Relaxed structures: Pm-3n W(100) on Pa-3 MgTe2(100)

2 cells of W(100) on 1 of MgTe2(100), with [01-1] along [010]; the film is strained by −1.1% and −1.1% in the plane and +0.8% along its normal. The learned potential PET-MAD placed the film on the substrate, for up to three pairs of terminations. DFT then relaxed up to 6 Å on each side of the interface, with the rest of the substrate held and the rest of the film rigid, and the same atoms of each slab alone.

The interface (Mg14Te28W40), relaxed in r2SCAN+rVV10:
82
Lattice="7.0431 0 0 0 7.0431 0 0 0 50.4" pbc="T T F"
Te 6.22 2.591 7.596
Te 4.353 6.107 7.6
Mg 3.66 3.488 8.672
Mg 6.907 7.017 8.676
Te 2.725 0.717 9.127
Te 0.804 4.244 9.126
Te 6.217 0.832 11.264
Te 4.345 4.352 11.261
Mg 3.476 0.029 11.947
Mg 0.043 3.551 11.945
Te 2.724 2.724 12.786
Te 0.797 6.246 12.786
Te 6.246 2.724 14.712
Te 4.319 6.246 14.712
Mg 0 0 15.51
Mg 3.522 3.522 15.51
Te 2.724 0.797 16.307
Te 0.797 4.319 16.307
Te 6.246 0.797 18.234
Te 4.319 4.319 18.234
Mg 3.522 0 19.031
Mg 0 3.522 19.031
Te 2.724 2.724 19.829
Te 0.797 6.246 19.829
Te 6.246 2.724 21.755
Te 4.319 6.246 21.755
Mg 0 0 22.553
Mg 3.522 3.522 22.553
Te 2.724 0.797 23.35
Te 0.797 4.319 23.35
Te 6.246 0.797 25.277
Te 4.319 4.319 25.277
Mg 3.479 0.015 26.028
Mg 0.053 3.548 26.033
Te 2.719 2.73 26.884
Te 0.796 6.289 26.913
Te 6.225 2.622 28.765
Te 4.369 5.934 28.823
Mg 6.391 0.244 30.038
Te 2.321 1.342 30.282
Mg 4.185 3.56 30.278
Te 0.998 5.087 30.383
W 0.216 2.744 31.541
W 3.817 6.4 31.539
W 5.592 1.076 32.739
W 2.17 4.606 32.798
W 6.504 5.482 32.769
W 1.208 0.231 32.879
W 2.987 1.995 32.883
W 4.756 3.728 33.024
W 0.354 2.87 34.061
W 3.892 6.387 34.084
W 6.521 0.212 35.323
W 1.243 5.492 35.291
W 2.118 1.091 35.357
W 4.769 1.961 35.354
W 3.002 3.733 35.38
W 5.656 4.633 35.397
W 0.37 2.855 36.621
W 3.877 6.384 36.627
W 1.239 0.211 37.878
W 5.642 1.093 37.879
W 2.999 1.972 37.879
W 4.761 3.733 37.878
W 2.121 4.614 37.879
W 6.521 5.494 37.879
W 0.361 2.853 39.178
W 3.882 6.375 39.178
W 6.52 0.217 40.373
W 2.125 1.092 40.363
W 4.771 1.965 40.374
W 2.999 3.739 40.373
W 5.646 4.614 40.363
W 1.249 5.486 40.374
W 0.362 2.851 41.827
W 3.884 6.372 41.827
W 1.239 0.209 42.722
W 3.008 1.978 42.716
W 4.761 3.73 42.722
W 6.53 5.5 42.716
W 5.646 1.098 42.864
W 2.125 4.619 42.864

The strained slab of Pm-3n W(100) alone (W40), relaxed in r2SCAN+rVV10:
40
Lattice="7.0431 0 0 0 7.0431 0 0 0 25.6" pbc="T T F"
W 0.346 2.942 7.212
W 3.868 6.463 7.212
W 5.629 1.181 8.265
W 2.107 4.703 8.265
W 1.226 0.3 8.386
W 2.989 2.062 8.386
W 4.747 3.821 8.386
W 6.51 5.584 8.386
W 0.347 2.942 9.619
W 3.868 6.463 9.619
W 6.507 0.303 10.842
W 4.751 2.059 10.841
W 2.986 3.825 10.842
W 1.23 5.58 10.841
W 2.107 1.181 10.909
W 5.629 4.703 10.909
W 0.347 2.942 12.178
W 3.869 6.464 12.178
W 1.227 0.299 13.398
W 5.63 1.181 13.399
W 2.987 2.061 13.399
W 4.748 3.821 13.398
W 2.108 4.703 13.399
W 6.508 5.582 13.399
W 0.348 2.942 14.699
W 3.87 6.463 14.699
W 6.508 0.305 15.893
W 2.112 1.181 15.883
W 4.758 2.053 15.894
W 2.986 3.827 15.893
W 5.634 4.702 15.883
W 1.237 5.575 15.894
W 0.35 2.939 17.347
W 3.872 6.461 17.347
W 1.227 0.297 18.243
W 2.996 2.067 18.236
W 4.748 3.819 18.243
W 6.517 5.588 18.236
W 5.634 1.186 18.384
W 2.113 4.708 18.384

The interface (Mg14Te28W40), relaxed in r2SCAN+rVV10:
82
Lattice="7.0431 0 0 0 7.0431 0 0 0 50.4" pbc="T T F"
Te 6.22 2.591 7.393
Te 4.353 6.107 7.397
Mg 3.66 3.488 8.469
Mg 6.907 7.017 8.473
Te 2.725 0.717 8.924
Te 0.804 4.244 8.923
Te 6.217 0.832 11.061
Te 4.345 4.352 11.058
Mg 3.476 0.029 11.744
Mg 0.043 3.551 11.742
Te 2.724 2.724 12.582
Te 0.797 6.246 12.582
Te 6.246 2.724 14.509
Te 4.319 6.246 14.509
Mg 0 0 15.306
Mg 3.522 3.522 15.306
Te 2.724 0.797 16.104
Te 0.797 4.319 16.104
Te 6.246 0.797 18.03
Te 4.319 4.319 18.03
Mg 3.522 0 18.828
Mg 0 3.522 18.828
Te 2.724 2.724 19.626
Te 0.797 6.246 19.626
Te 6.246 2.724 21.552
Te 4.319 6.246 21.552
Mg 0 0 22.35
Mg 3.522 3.522 22.35
Te 2.724 0.797 23.147
Te 0.797 4.319 23.147
Te 6.246 0.797 25.074
Te 4.319 4.319 25.074
Mg 3.528 0.04 25.775
Mg 0.054 3.484 25.837
Te 0.84 6.232 26.618
Te 2.751 2.693 26.679
Te 6.239 2.633 28.538
Mg 7.032 0.086 29.153
Te 4.502 6.326 29.21
Te 1.556 4.719 29.683
Mg 4.539 3.83 30.199
Te 2.127 1.332 30.259
W 6.701 2.357 31.628
W 3.033 6.112 31.737
W 5.671 6.878 31.887
W 2.236 3.431 32.027
W 0.389 5.156 32.088
W 4.044 1.671 32.191
W 1.242 0.727 32.998
W 4.881 4.27 32.972
W 5.759 1.656 34.404
W 0.445 3.398 34.364
W 2.222 5.182 34.388
W 6.585 6.05 34.436
W 3.968 6.911 34.386
W 3.081 2.53 34.463
W 1.335 0.749 35.623
W 4.854 4.277 35.596
W 3.981 1.625 36.914
W 6.622 2.506 36.913
W 2.221 3.387 36.913
W 0.46 5.147 36.914
W 3.101 6.028 36.913
W 5.743 6.908 36.913
W 1.342 0.746 38.16
W 4.864 4.267 38.16
W 3.103 2.507 39.432
W 6.625 6.029 39.432
W 5.748 1.631 39.457
W 0.455 3.38 39.455
W 2.226 5.152 39.457
W 3.977 6.902 39.455
W 1.342 0.744 40.71
W 4.864 4.266 40.71
W 3.992 1.616 41.9
W 2.221 3.392 41.898
W 0.47 5.138 41.9
W 5.743 6.913 41.898
W 6.628 2.505 42.134
W 3.106 6.027 42.134
W 1.341 0.74 43.106
W 4.862 4.261 43.106

The strained slab of Pm-3n W(100) alone (W40), relaxed in r2SCAN+rVV10:
40
Lattice="7.0431 0 0 0 7.0431 0 0 0 25.6" pbc="T T F"
W 6.641 2.554 7.236
W 3.12 6.075 7.236
W 4.016 1.658 7.34
W 2.225 3.448 7.338
W 0.494 5.179 7.34
W 5.747 6.97 7.338
W 1.358 0.793 8.195
W 4.88 4.314 8.195
W 5.769 1.682 9.702
W 3.119 2.554 9.71
W 0.469 3.425 9.702
W 2.248 5.204 9.702
W 6.641 6.075 9.71
W 3.991 6.946 9.702
W 1.359 0.793 10.896
W 4.88 4.314 10.896
W 3.999 1.673 12.2
W 6.64 2.554 12.2
W 2.24 3.434 12.2
W 0.478 5.194 12.2
W 3.119 6.075 12.2
W 5.761 6.955 12.2
W 1.36 0.793 13.447
W 4.881 4.314 13.447
W 5.766 1.678 14.743
W 3.121 2.554 14.718
W 0.473 3.427 14.741
W 2.244 5.199 14.743
W 6.643 6.076 14.718
W 3.995 6.949 14.741
W 1.36 0.791 15.997
W 4.881 4.313 15.997
W 4.01 1.663 17.186
W 2.239 3.439 17.184
W 0.488 5.185 17.186
W 5.761 6.96 17.184
W 6.646 2.553 17.42
W 3.124 6.074 17.42
W 1.359 0.787 18.393
W 4.88 4.308 18.393
